Relaxed structures from a DFT study of the reaction N-H* + Ru(EtCp)2 → N-Ru(EtCp)* + EtCpH (first ligand exchange) on β-Si3N4(0001) with 6.0 NH2 and 6.0 NH per nm²

They can include metastable forms and reference structures, such as a clean host or a free molecule. Learned potentials proposed many of the starting structures, and made any amorphous part.

A slab (C14H63N69RuSi45), relaxed in r2SCAN+rVV10 with the first 60 atoms held:
192
Lattice="13.1581 0 0 -6.5791 11.3953 0 0 0 30" pbc="T T F"
H 10.907 0.976 6
H 6.859 1.361 6
H 1.971 1.461 6
H 4.328 4.775 6
H 0.28 5.159 6
H 8.55 5.26 6
H -2.251 8.573 6
H 6.859 8.958 6
H 1.971 9.058 6
H 4.546 1.866 6.36
H -0.657 2.727 6.36
H 9.269 3.005 6.359
H -2.033 5.664 6.36
H 5.922 6.525 6.36
H 2.689 6.803 6.359
H 4.546 9.463 6.36
H -0.657 10.323 6.36
H -3.89 10.602 6.359
N 8.772 0 7.197
Si 10.487 0.212 7.197
Si 7.731 1.379 7.197
Si 1.52 2.207 7.197
N -0.203 2.392 7.197
N 4.609 2.426 7.197
N 8.752 2.779 7.197
N 2.193 3.798 7.197
Si 3.908 4.011 7.197
Si 1.152 5.177 7.197
Si 8.099 6.006 7.197
N -1.97 6.225 7.197
N 6.376 6.191 7.197
N 2.173 6.577 7.197
N -4.386 7.597 7.197
Si -2.672 7.809 7.197
Si 7.731 8.975 7.197
Si 1.52 9.804 7.197
N -0.203 9.989 7.197
N 4.609 10.023 7.197
N -4.406 10.375 7.197
N 4.386 0 8.649
N 10.985 1.02 8.649
N 1.97 1.372 8.649
N 6.783 1.406 8.649
Si 5.059 1.591 8.649
Si -1.152 2.42 8.649
Si 9.251 3.586 8.649
N -2.193 3.799 8.649
N 4.406 4.818 8.649
N 0.203 5.205 8.649
N 8.549 5.171 8.649
Si -1.52 5.389 8.649
Si 5.427 6.218 8.649
Si 2.672 7.384 8.649
N 4.386 7.597 8.649
N -2.173 8.617 8.649
N 1.97 8.969 8.649
N 6.782 9.003 8.649
Si 5.059 9.188 8.649
Si -1.152 10.017 8.649
Si -3.908 11.183 8.649
N 8.772 0.001 10.136
Si 10.493 0.201 10.103
Si 7.737 1.391 10.103
Si 1.506 2.207 10.102
N -0.219 2.391 10.094
N 4.617 2.413 10.093
N 8.761 2.792 10.095
N 2.193 3.798 10.132
Si 3.914 3.998 10.101
Si 1.159 5.189 10.102
Si 8.085 6.005 10.103
N -1.962 6.212 10.094
N 6.36 6.189 10.094
N 2.18 6.591 10.094
N -4.386 7.596 10.133
Si -2.665 7.798 10.102
Si 7.739 8.987 10.101
Si 1.505 9.805 10.103
N -0.22 9.99 10.096
N 4.617 10.01 10.093
N -4.397 10.388 10.094
N 4.387 -0.001 11.649
N 10.992 1.002 11.56
N 1.948 1.374 11.557
N 6.795 1.424 11.559
Si 5.073 1.586 11.553
Si -1.163 2.409 11.554
Si 9.25 3.6 11.557
N -2.191 3.8 11.645
N 4.41 4.801 11.555
N 0.215 5.219 11.555
N 8.53 5.172 11.557
Si -1.504 5.386 11.555
Si 5.415 6.206 11.555
Si 2.665 7.402 11.556
N 4.385 7.595 11.646
N -2.166 8.598 11.558
N 1.948 8.974 11.558
N 6.795 9.017 11.554
Si 5.074 9.181 11.552
Si -1.161 10.004 11.56
Si -3.912 11.197 11.556
N -0.159 2.429 12.936
N 4.536 2.449 12.928
N 8.772 2.716 12.938
N -2.018 6.249 12.938
N 6.421 6.218 12.937
N 2.175 6.518 12.934
N -0.156 10.018 12.945
N 4.549 10.039 12.93
N -4.402 10.318 12.937
Si 10.48 0.224 13.024
Si 7.724 1.367 13.024
Si 1.534 2.209 13.019
Si 3.889 4.029 13.017
Si 1.14 5.162 13.019
Si 8.115 6.004 13.02
Si -2.682 7.821 13.02
Si 7.725 8.957 13.016
Si 1.538 9.804 13.028
N 8.772 0.001 13.203
N 2.187 3.799 13.187
N 8.772 7.594 13.183
H 4.103 1.816 13.6
H 9.521 2.678 13.628
H -0.494 3.115 13.613
H -2.434 5.616 13.62
H 2.93 6.474 13.617
H 6.082 6.897 13.618
H 4.112 9.4 13.593
H -3.645 10.271 13.618
H -0.495 10.695 13.629
N 10.965 1.09 14.441
N 2.093 1.373 14.425
N 6.682 1.352 14.402
H 5.976 2.077 14.398
N 4.338 4.926 14.425
N 0.138 5.094 14.426
N 8.674 5.172 14.428
N -2.245 8.722 14.429
N 6.712 8.895 14.413
N 2.111 8.956 14.414
H 11.949 1.327 14.471
H 6.04 9.642 14.523
H 1.79 0.417 14.551
H 8.361 4.221 14.563
H 5.32 5.129 14.551
H -0.527 5.841 14.566
H 1.809 8.005 14.562
H -1.268 8.934 14.57
H 10.693 0.623 15.299
H 7.145 1.313 15.299
H 2.031 1.901 15.284
H 3.92 4.589 15.282
H 0.629 4.865 15.279
H 8.603 5.707 15.283
H -2.683 8.402 15.281
H 7.172 8.674 15.284
H 2.219 9.467 15.279
H 8.581 0.124 15.778
H 4.357 8.686 15.946
H -1.164 11.311 16.51
H 0.391 9.367 16.565
C 8.626 0.226 16.854
H 6.083 10.539 16.904
C 4.517 8.936 16.985
H 10.161 1.837 17.133
H -1.984 9.912 17.2
C -1.173 10.625 17.359
C 0.172 9.905 17.493
C 5.434 9.907 17.493
C 9.477 1.126 17.572
C 1.28 10.862 17.798
H 3.106 7.561 18.051
C 3.859 8.335 18.1
Ru 3.411 10.465 18.092
H 0.118 9.155 18.288
H -1.396 11.198 18.261
C 5.341 9.897 18.92
C 9.247 0.922 18.966
C 1.673 11.301 19.104
C 4.363 8.923 19.306
H 5.907 10.524 19.591
H 9.738 1.447 19.772
H 1.273 10.922 20.034
H 2.955 8.153 20.683
C 3.984 8.523 20.697
H 4.609 7.673 21.001
H 3.526 10.505 21.43
C 4.121 9.639 21.725
H 5.158 9.964 21.822
H 3.786 9.306 22.709

A slab (C14H63N69RuSi45), relaxed in r2SCAN+rVV10 with the first 60 atoms held:
192
Lattice="13.1581 0 0 -6.5791 11.3953 0 0 0 30" pbc="T T F"
H 10.907 0.976 6
H 6.859 1.361 6
H 1.971 1.461 6
H 4.328 4.775 6
H 0.28 5.159 6
H 8.55 5.26 6
H -2.251 8.573 6
H 6.859 8.958 6
H 1.971 9.058 6
H 4.546 1.866 6.36
H -0.657 2.727 6.36
H 9.269 3.005 6.359
H -2.033 5.664 6.36
H 5.922 6.525 6.36
H 2.689 6.803 6.359
H 4.546 9.463 6.36
H -0.657 10.323 6.36
H -3.89 10.602 6.359
N 8.772 0 7.197
Si 10.487 0.212 7.197
Si 7.731 1.379 7.197
Si 1.52 2.207 7.197
N -0.203 2.392 7.197
N 4.609 2.426 7.197
N 8.752 2.779 7.197
N 2.193 3.798 7.197
Si 3.908 4.011 7.197
Si 1.152 5.177 7.197
Si 8.099 6.006 7.197
N -1.97 6.225 7.197
N 6.376 6.191 7.197
N 2.173 6.577 7.197
N -4.386 7.597 7.197
Si -2.672 7.809 7.197
Si 7.731 8.975 7.197
Si 1.52 9.804 7.197
N -0.203 9.989 7.197
N 4.609 10.023 7.197
N -4.406 10.375 7.197
N 4.386 0 8.649
N 10.985 1.02 8.649
N 1.97 1.372 8.649
N 6.783 1.406 8.649
Si 5.059 1.591 8.649
Si -1.152 2.42 8.649
Si 9.251 3.586 8.649
N -2.193 3.799 8.649
N 4.406 4.818 8.649
N 0.203 5.205 8.649
N 8.549 5.171 8.649
Si -1.52 5.389 8.649
Si 5.427 6.218 8.649
Si 2.672 7.384 8.649
N 4.386 7.597 8.649
N -2.173 8.617 8.649
N 1.97 8.969 8.649
N 6.782 9.003 8.649
Si 5.059 9.188 8.649
Si -1.152 10.017 8.649
Si -3.908 11.183 8.649
N 8.772 0 10.131
Si 10.493 0.2 10.101
Si 7.738 1.391 10.102
Si 1.507 2.208 10.102
N -0.218 2.392 10.094
N 4.617 2.412 10.095
N 8.76 2.793 10.095
N 2.194 3.798 10.132
Si 3.915 3.998 10.103
Si 1.16 5.189 10.102
Si 8.084 6.007 10.102
N -1.961 6.212 10.095
N 6.359 6.19 10.095
N 2.18 6.591 10.095
N -4.386 7.597 10.131
Si -2.665 7.797 10.101
Si 7.738 8.987 10.102
Si 1.505 9.805 10.1
N -0.219 9.989 10.094
N 4.617 10.01 10.094
N -4.399 10.389 10.095
N 10.99 1.005 11.554
N 1.953 1.376 11.557
N 6.796 1.42 11.557
Si 5.076 1.585 11.556
Si -1.162 2.409 11.555
Si 9.246 3.603 11.557
N 4.412 4.798 11.558
N 0.217 5.217 11.557
N 8.533 5.177 11.556
Si -1.503 5.386 11.557
Si 5.414 6.205 11.557
Si 2.665 7.401 11.557
N -2.168 8.6 11.554
N 1.95 8.974 11.553
N 6.794 9.016 11.556
Si 5.074 9.184 11.556
Si -1.162 10.005 11.556
Si -3.911 11.198 11.556
N -2.193 11.394 11.648
N -2.192 3.799 11.65
N 4.384 7.597 11.652
N -0.156 2.417 12.937
N 4.563 2.447 12.937
N 8.75 2.731 12.94
N 6.424 6.221 12.936
N -2.016 6.252 12.938
N 2.176 6.516 12.938
N -0.156 10.017 12.938
N 4.563 10.053 12.937
N -4.404 10.32 12.938
Si 10.478 0.231 13.017
Si 7.722 1.368 13.022
Si 1.539 2.205 13.023
Si 3.902 4.02 13.023
Si 1.145 5.155 13.02
Si 8.117 6.008 13.019
Si -2.682 7.824 13.015
Si 7.723 8.959 13.018
Si 1.54 9.815 13.015
N 8.774 0.007 13.182
N 2.195 3.795 13.193
N -4.386 7.598 13.184
H 4.155 1.815 13.624
H 9.504 2.692 13.626
H -0.501 3.09 13.62
H -2.433 5.62 13.621
H 2.951 6.453 13.6
H 6.08 6.891 13.623
H 4.125 9.42 13.607
H -3.648 10.276 13.621
H -0.499 10.691 13.622
N 10.921 1.13 14.428
N 6.726 1.291 14.433
N 2.096 1.37 14.429
N 4.351 4.923 14.418
N 0.14 5.087 14.425
N 8.676 5.181 14.432
N -2.241 8.723 14.427
N 6.718 8.897 14.429
N 2.117 8.967 14.393
H 1.813 8.012 14.5
H 6.065 9.658 14.55
H 1.787 0.418 14.564
H 11.903 1.325 14.566
H 6.062 2.037 14.582
H 8.355 4.234 14.573
H 5.324 5.142 14.565
H -0.532 5.824 14.58
H -1.256 8.904 14.564
H 10.485 0.806 15.279
H 7.22 1.059 15.284
H 2.059 1.902 15.286
H 3.882 4.694 15.282
H 0.588 4.788 15.278
H 8.606 5.724 15.282
H -2.667 8.369 15.273
H 7.225 8.708 15.283
H 2.144 9.444 15.283
H 2.085 6.525 15.858
H 4.358 7.983 15.889
C 2.739 6.672 16.705
C 3.943 7.439 16.725
H 1.974 3.705 16.755
H 0.412 9.714 16.766
H -0.674 7.329 17.053
H -1.724 8.727 17.275
H 2.708 11.037 17.273
C 0.96 9.697 17.697
C 1.826 3.694 17.839
C -1.357 7.817 17.753
H 0.527 5.417 17.903
H -2.209 7.156 17.919
C 2.546 6.081 17.995
C 4.501 7.333 18.035
C 2.177 10.398 17.963
H 1.034 2.978 18.066
Ru 2.528 8.254 18.183
H 2.754 3.336 18.29
C 1.477 5.098 18.343
H 5.412 7.802 18.376
C 3.644 6.497 18.816
C 0.583 8.975 18.876
C -0.654 8.151 19.062
C 2.56 10.118 19.31
H 1.33 5.079 19.427
H -0.394 7.233 19.598
H -1.348 8.697 19.713
H 3.794 6.22 19.849
H 3.432 10.503 19.816
C 1.58 9.242 19.87
H 1.581 8.849 20.876

A slab (C14H63N69RuSi45), relaxed in r2SCAN+rVV10 with the first 60 atoms held:
192
Lattice="13.1581 0 0 -6.5791 11.3953 0 0 0 30" pbc="T T F"
H 10.907 0.976 6
H 6.859 1.361 6
H 1.971 1.461 6
H 4.328 4.775 6
H 0.28 5.159 6
H 8.55 5.26 6
H -2.251 8.573 6
H 6.859 8.958 6
H 1.971 9.058 6
H 4.546 1.866 6.36
H -0.657 2.727 6.36
H 9.269 3.005 6.359
H -2.033 5.664 6.36
H 5.922 6.525 6.36
H 2.689 6.803 6.359
H 4.546 9.463 6.36
H -0.657 10.323 6.36
H -3.89 10.602 6.359
N 8.772 0 7.197
Si 10.487 0.212 7.197
Si 7.731 1.379 7.197
Si 1.52 2.207 7.197
N -0.203 2.392 7.197
N 4.609 2.426 7.197
N 8.752 2.779 7.197
N 2.193 3.798 7.197
Si 3.908 4.011 7.197
Si 1.152 5.177 7.197
Si 8.099 6.006 7.197
N -1.97 6.225 7.197
N 6.376 6.191 7.197
N 2.173 6.577 7.197
N -4.386 7.597 7.197
Si -2.672 7.809 7.197
Si 7.731 8.975 7.197
Si 1.52 9.804 7.197
N -0.203 9.989 7.197
N 4.609 10.023 7.197
N -4.406 10.375 7.197
N 4.386 0 8.649
N 10.985 1.02 8.649
N 1.97 1.372 8.649
N 6.783 1.406 8.649
Si 5.059 1.591 8.649
Si -1.152 2.42 8.649
Si 9.251 3.586 8.649
N -2.193 3.799 8.649
N 4.406 4.818 8.649
N 0.203 5.205 8.649
N 8.549 5.171 8.649
Si -1.52 5.389 8.649
Si 5.427 6.218 8.649
Si 2.672 7.384 8.649
N 4.386 7.597 8.649
N -2.173 8.617 8.649
N 1.97 8.969 8.649
N 6.782 9.003 8.649
Si 5.059 9.188 8.649
Si -1.152 10.017 8.649
Si -3.908 11.183 8.649
N 8.772 -0.001 10.131
Si 10.493 0.2 10.101
Si 7.738 1.389 10.102
Si 1.506 2.207 10.102
N -0.219 2.392 10.095
N 4.618 2.413 10.095
N 8.759 2.792 10.094
N 2.194 3.798 10.132
Si 3.915 3.999 10.102
Si 1.16 5.188 10.101
Si 8.085 6.007 10.102
N -1.962 6.211 10.095
N 6.36 6.19 10.095
N 2.181 6.59 10.094
N -4.386 7.597 10.13
Si -2.665 7.797 10.101
Si 7.738 8.987 10.102
Si 1.505 9.804 10.101
N -0.219 9.99 10.094
N 4.618 10.01 10.095
N -4.398 10.389 10.094
N 4.386 0 11.649
N 10.989 1.003 11.555
N 1.953 1.375 11.556
N 6.794 1.419 11.557
Si 5.075 1.587 11.557
Si -1.163 2.408 11.557
Si 9.245 3.601 11.555
N 4.413 4.801 11.558
N 0.215 5.214 11.555
N 8.532 5.175 11.555
Si -1.504 5.385 11.556
Si 5.417 6.208 11.558
Si 2.668 7.4 11.555
N -2.166 8.6 11.554
N 1.949 8.971 11.554
N 6.796 9.016 11.557
Si 5.077 9.187 11.558
Si -1.163 10.007 11.556
Si -3.912 11.197 11.556
N -2.194 3.798 11.65
N 4.387 7.599 11.652
N -0.157 2.415 12.938
N 4.566 2.451 12.942
N 8.75 2.727 12.938
N 6.423 6.216 12.941
N -2.014 6.252 12.939
N 2.182 6.508 12.93
N -0.157 10.021 12.937
N 4.565 10.055 12.941
N -4.405 10.321 12.938
Si 10.475 0.232 13.019
Si 7.723 1.363 13.02
Si 1.537 2.203 13.021
Si 3.898 4.023 13.019
Si 1.145 5.152 13.015
Si 8.118 6.007 13.018
Si -2.68 7.825 13.016
Si 7.726 8.958 13.021
Si 1.538 9.805 13.019
N 8.772 0.001 13.185
N 2.195 3.792 13.185
N -4.383 7.595 13.179
H 4.146 1.818 13.622
H 9.51 2.683 13.616
H -0.498 3.087 13.624
H -2.437 5.62 13.619
H 2.945 6.452 13.605
H 6.09 6.904 13.618
H 4.126 9.414 13.603
H -3.65 10.279 13.622
H -0.496 10.7 13.618
N 10.902 1.145 14.423
N 6.73 1.292 14.437
N 2.098 1.372 14.429
N 4.335 4.929 14.431
N 0.142 5.088 14.424
N 8.683 5.178 14.428
N -2.244 8.734 14.42
N 2.106 8.946 14.393
N 6.725 8.875 14.424
H -0.526 5.836 14.542
H 1.834 7.977 14.475
H 1.784 0.423 14.568
H 11.875 1.344 14.597
H 6.062 2.037 14.571
H 8.367 4.229 14.567
H 5.318 5.135 14.552
H -1.265 8.945 14.55
H 6.048 9.61 14.567
H 10.402 0.911 15.268
H 7.247 1.103 15.285
H 2.037 1.91 15.283
H 3.928 4.572 15.285
H 0.646 4.907 15.281
H 8.62 5.719 15.279
H -2.669 8.405 15.275
H 7.197 8.639 15.285
H 2.104 9.413 15.291
H 4.213 10.208 15.802
H 0.215 7.722 16.072
H 3.862 7.567 16.16
H 0.449 10.369 16.514
C 4.311 9.681 16.737
H -1.693 6.343 16.839
C 4.125 8.279 16.931
C 0.135 7.489 17.137
H 0.775 6.619 17.315
H -1.959 8.012 17.375
C -1.313 7.138 17.486
C 0.705 10.015 17.505
C 0.634 8.651 17.935
C 4.676 10.256 17.991
Ru 2.693 9.365 18.173
H 4.89 11.298 18.175
C 4.375 7.975 18.306
H 3.546 6.033 18.444
H -1.394 6.803 18.522
H 7.841 0.495 18.599
H 5.285 6.09 18.641
C 1.12 10.821 18.609
C 4.354 6.605 18.91
C 4.717 9.206 18.958
C 1 8.627 19.319
C 1.301 9.961 19.735
H 1.03 7.744 19.941
H 4.956 9.322 20.004
C 4.198 6.594 20.425
H 3.305 7.146 20.725
H 1.609 10.265 20.723
H 4.117 5.574 20.802
H 5.056 7.059 20.913

A slab (C14H63N69RuSi45), relaxed in r2SCAN+rVV10 with the first 60 atoms held:
192
Lattice="13.1581 0 0 -6.5791 11.3953 0 0 0 30" pbc="T T F"
H 10.907 0.976 6
H 6.859 1.361 6
H 1.971 1.461 6
H 4.328 4.775 6
H 0.28 5.159 6
H 8.55 5.26 6
H -2.251 8.573 6
H 6.859 8.958 6
H 1.971 9.058 6
H 4.546 1.866 6.36
H -0.657 2.727 6.36
H 9.268 3.005 6.359
H -2.033 5.664 6.36
H 5.922 6.525 6.36
H 2.69 6.803 6.359
H 4.546 9.463 6.36
H -0.657 10.323 6.36
H -3.89 10.602 6.359
N 8.772 0 7.197
Si 10.487 0.212 7.197
Si 7.731 1.378 7.197
Si 1.52 2.207 7.197
N -0.203 2.392 7.197
N 4.609 2.426 7.197
N 8.752 2.779 7.197
N 2.193 3.798 7.197
Si 3.908 4.011 7.197
Si 1.152 5.177 7.197
Si 8.099 6.006 7.197
N -1.97 6.225 7.197
N 6.376 6.19 7.197
N 2.173 6.577 7.197
N -4.386 7.597 7.197
Si -2.672 7.809 7.197
Si 7.731 8.975 7.197
Si 1.52 9.804 7.197
N -0.203 9.989 7.197
N 4.609 10.023 7.197
N -4.406 10.375 7.197
N 4.386 0 8.649
N 10.985 1.02 8.649
N 1.97 1.372 8.649
N 6.782 1.406 8.649
Si 5.059 1.591 8.649
Si -1.152 2.42 8.649
Si 9.251 3.586 8.649
N -2.193 3.798 8.649
N 4.406 4.818 8.649
N 0.203 5.205 8.649
N 8.549 5.171 8.649
Si -1.52 5.39 8.649
Si 5.427 6.218 8.649
Si 2.672 7.384 8.649
N 4.386 7.597 8.649
N -2.173 8.617 8.649
N 1.97 8.969 8.649
N 6.782 9.003 8.649
Si 5.059 9.188 8.649
Si -1.152 10.017 8.649
Si -3.908 11.183 8.649
N 8.772 0 10.135
Si 10.494 0.2 10.104
Si 7.738 1.392 10.102
Si 1.506 2.208 10.102
N -0.219 2.392 10.094
N 4.617 2.413 10.094
N 8.761 2.793 10.096
N 2.192 3.799 10.133
Si 3.914 3.998 10.102
Si 1.158 5.189 10.102
Si 8.085 6.006 10.102
N -1.963 6.211 10.095
N 6.36 6.189 10.095
N 2.18 6.591 10.094
N -4.387 7.597 10.132
Si -2.666 7.797 10.102
Si 7.737 8.988 10.103
Si 1.506 9.805 10.104
N -0.219 9.989 10.094
N 4.616 10.009 10.095
N -4.399 10.389 10.095
N 4.385 0.001 11.647
N 10.993 1 11.56
N 1.951 1.377 11.556
N 6.797 1.425 11.556
Si 5.077 1.587 11.555
Si -1.163 2.409 11.555
Si 9.246 3.601 11.559
N -2.193 3.799 11.649
N 4.411 4.801 11.557
N 0.216 5.222 11.557
N 8.53 5.174 11.558
Si -1.505 5.387 11.557
Si 5.416 6.206 11.555
Si 2.668 7.399 11.555
N 4.386 7.595 11.645
N -2.168 8.599 11.555
N 1.951 8.972 11.56
N 6.793 9.019 11.557
Si 5.072 9.182 11.556
Si -1.165 10.006 11.553
Si -3.912 11.199 11.556
N -0.152 2.436 12.932
N 4.549 2.452 12.932
N 8.758 2.722 12.943
N 6.42 6.22 12.938
N -2.02 6.251 12.938
N 2.181 6.521 12.938
N -0.159 10.027 12.933
N 4.548 10.038 12.937
N -4.406 10.324 12.938
Si 10.479 0.223 13.024
Si 7.724 1.363 13.023
Si 1.54 2.213 13.017
Si 3.897 4.028 13.02
Si 1.144 5.164 13.02
Si 8.114 6.011 13.018
Si -2.684 7.825 13.018
Si 7.721 8.963 13.021
Si 1.534 9.804 13.024
N 8.772 -0.001 13.201
N 2.193 3.802 13.187
N -4.388 7.6 13.183
H 4.125 1.82 13.61
H 9.514 2.677 13.626
H -0.486 3.124 13.608
H -2.437 5.62 13.621
H 2.939 6.473 13.618
H 6.079 6.897 13.621
H 4.141 9.408 13.627
H -3.648 10.278 13.619
H -0.492 10.726 13.595
N 10.971 1.124 14.414
N 6.691 1.304 14.396
N 2.097 1.377 14.427
H 11.955 1.358 14.445
N 4.343 4.92 14.432
N 0.142 5.098 14.427
N 8.674 5.18 14.427
N -2.237 8.731 14.419
N 6.721 8.894 14.429
N 2.055 8.957 14.44
H 6.001 2.033 14.5
H 1.756 7.992 14.496
H 1.781 0.426 14.555
H 8.368 4.226 14.554
H 5.324 5.122 14.567
H -0.53 5.84 14.557
H -1.257 8.935 14.551
H 6.052 9.639 14.564
H 10.665 0.746 15.3
H 7.047 0.973 15.281
H 2.006 1.912 15.28
H 3.912 4.591 15.285
H 0.634 4.887 15.284
H 8.59 5.712 15.282
H -2.685 8.456 15.281
H 7.216 8.685 15.284
H 1.825 9.446 15.297
H -1.408 11.096 15.805
H 8.882 0.109 15.852
H 8.076 2.732 16.297
H 10.556 2.868 16.499
H 5.289 2.394 16.627
C 8.85 0.118 16.934
C -1.36 10.99 16.879
H 9.843 4.408 16.961
H 3.643 2.113 17.142
C 9.92 3.355 17.239
H -0.942 8.806 17.166
C 8.538 2.696 17.288
C 4.686 2.076 17.483
H 2.648 9.366 17.466
C -1.13 9.778 17.599
C 5.027 0.657 17.821
C 8.622 1.276 17.75
C 2.446 10.377 17.786
H 7.885 3.258 17.962
Ru 0.45 11.202 18.09
H 10.411 3.292 18.213
H 4.711 4.077 18.319
C 4.875 3.048 18.641
H 5.887 2.973 19.044
C -1.178 10.081 18.994
C 5.141 0.084 19.13
C 8.651 0.835 19.113
C 2.321 10.823 19.136
H 4.176 2.838 19.452
H -1.036 9.38 19.803
H 8.51 1.468 19.977
H 2.395 10.204 20.017
H 5.053 0.618 20.064

A slab (C7H53N69RuSi45), relaxed in r2SCAN+rVV10 with the first 60 atoms held:
175
Lattice="13.1581 0 0 -6.5791 11.3953 0 0 0 30" pbc="T T F"
H 10.907 0.976 6
H 6.859 1.361 6
H 1.971 1.461 6
H 4.328 4.775 6
H 0.28 5.159 6
H 8.55 5.26 6
H -2.251 8.573 6
H 6.859 8.958 6
H 1.971 9.058 6
H 4.546 1.866 6.36
H -0.657 2.727 6.36
H 9.269 3.005 6.359
H -2.033 5.664 6.36
H 5.922 6.525 6.36
H 2.689 6.803 6.359
H 4.546 9.463 6.36
H -0.657 10.323 6.36
H -3.89 10.602 6.359
N 8.772 0 7.197
Si 10.487 0.212 7.197
Si 7.731 1.379 7.197
Si 1.52 2.207 7.197
N -0.203 2.392 7.197
N 4.609 2.426 7.197
N 8.752 2.779 7.197
N 2.193 3.798 7.197
Si 3.908 4.011 7.197
Si 1.152 5.177 7.197
Si 8.099 6.006 7.197
N -1.97 6.225 7.197
N 6.376 6.191 7.197
N 2.173 6.577 7.197
N -4.386 7.597 7.197
Si -2.672 7.809 7.197
Si 7.731 8.975 7.197
Si 1.52 9.804 7.197
N -0.203 9.989 7.197
N 4.609 10.023 7.197
N -4.406 10.375 7.197
N 4.386 0 8.649
N 10.985 1.02 8.649
N 1.97 1.372 8.649
N 6.783 1.406 8.649
Si 5.059 1.591 8.649
Si -1.152 2.42 8.649
Si 9.251 3.586 8.649
N -2.193 3.799 8.649
N 4.406 4.818 8.649
N 0.203 5.205 8.649
N 8.549 5.171 8.649
Si -1.52 5.389 8.649
Si 5.427 6.218 8.649
Si 2.672 7.384 8.649
N 4.386 7.597 8.649
N -2.173 8.617 8.649
N 1.97 8.969 8.649
N 6.782 9.003 8.649
Si 5.059 9.188 8.649
Si -1.152 10.017 8.649
Si -3.908 11.183 8.649
N 8.769 0.003 10.098
Si 10.488 0.208 10.106
Si 7.739 1.394 10.096
Si 1.504 2.206 10.104
N -0.22 2.394 10.099
N 4.601 2.408 10.092
N 8.763 2.796 10.099
N 2.188 3.798 10.131
Si 3.907 3.996 10.098
Si 1.155 5.187 10.103
Si 8.089 6.008 10.101
N -1.96 6.213 10.096
N 6.363 6.183 10.094
N 2.18 6.585 10.093
N -4.381 7.598 10.129
Si -2.661 7.799 10.104
Si 7.742 8.986 10.1
Si 1.509 9.809 10.091
N -0.219 9.985 10.104
N 4.611 10.01 10.09
N -4.396 10.391 10.098
N 6.782 1.446 11.537
N 1.966 8.967 11.537
Si 5.073 9.163 11.53
N 10.979 1.014 11.56
N 1.954 1.38 11.561
Si 5.068 1.591 11.556
Si -1.165 2.402 11.564
Si 9.253 3.608 11.56
N 4.404 4.792 11.556
N 0.216 5.224 11.56
N 8.535 5.182 11.557
Si -1.504 5.389 11.56
Si 5.415 6.19 11.55
Si 2.666 7.39 11.553
N 4.387 7.576 11.638
N -2.169 8.599 11.565
N 6.795 8.997 11.55
Si -1.15 9.995 11.578
Si -3.906 11.202 11.56
N -2.188 3.802 11.657
N -2.183 11.389 11.668
N 4.564 2.454 12.945
N 6.417 6.204 12.939
N -2.023 6.256 12.942
N 4.545 10.034 12.88
N -4.415 10.329 12.938
N 8.756 0.041 12.989
Si 10.478 0.214 13.034
Si 7.718 1.388 12.988
Si 1.523 2.205 13.029
N -0.178 2.386 12.962
N 8.736 2.76 12.952
Si 3.886 4.02 13.019
Si 1.136 5.172 13.028
Si 8.114 6.004 13.022
N 2.164 6.545 12.956
Si -2.693 7.825 13.026
Si 7.72 8.966 13.013
Si 1.576 9.855 12.964
N -0.135 9.971 12.978
N 2.179 3.802 13.182
N 8.758 7.598 13.188
H 4.158 1.819 13.632
H -2.424 5.619 13.628
H 2.926 6.46 13.628
H 6.044 6.846 13.634
H -3.668 10.287 13.629
H -0.445 10.698 13.628
H 9.458 2.718 13.668
H -0.525 3.04 13.662
H 4.707 9.546 13.748
N 6.752 1.243 14.414
N 2.109 1.387 14.436
N 4.321 4.935 14.428
N 0.131 5.09 14.432
N 8.671 5.191 14.442
H 2.956 8.575 14.397
N -2.269 8.733 14.433
N 6.728 8.955 14.445
N 2.212 9.253 14.52
H 1.78 0.445 14.587
N 10.719 0.72 14.635
H 6.103 1.987 14.627
H 8.346 4.25 14.61
H 5.307 5.093 14.58
H -0.518 5.85 14.581
H -1.299 8.974 14.566
H 6.325 9.84 14.734
H 11.526 1.241 14.95
H 1.504 8.758 15.055
H 7.292 0.963 15.228
H 7.188 8.528 15.238
H 2.043 1.934 15.283
H 3.873 4.611 15.274
H 0.627 4.859 15.282
H 8.652 5.748 15.284
H -2.71 8.437 15.292
Ru 3.034 10.992 15.936
H 4.542 7.996 16.116
C 4.719 7.882 17.187
H 5.591 7.237 17.314
H 5.84 9.711 17.432
H 0.578 11.141 17.496
C 9.164 0.776 17.604
H 8.902 1.824 17.564
H 3.863 7.366 17.624
C 1.653 11.063 17.568
C 10.481 0.24 17.724
H 1.989 8.857 17.654
C 2.4 9.856 17.671
C 3.8 10.189 17.71
H 11.4 0.806 17.788
C 4.945 9.237 17.848
H 5.148 9.09 18.917
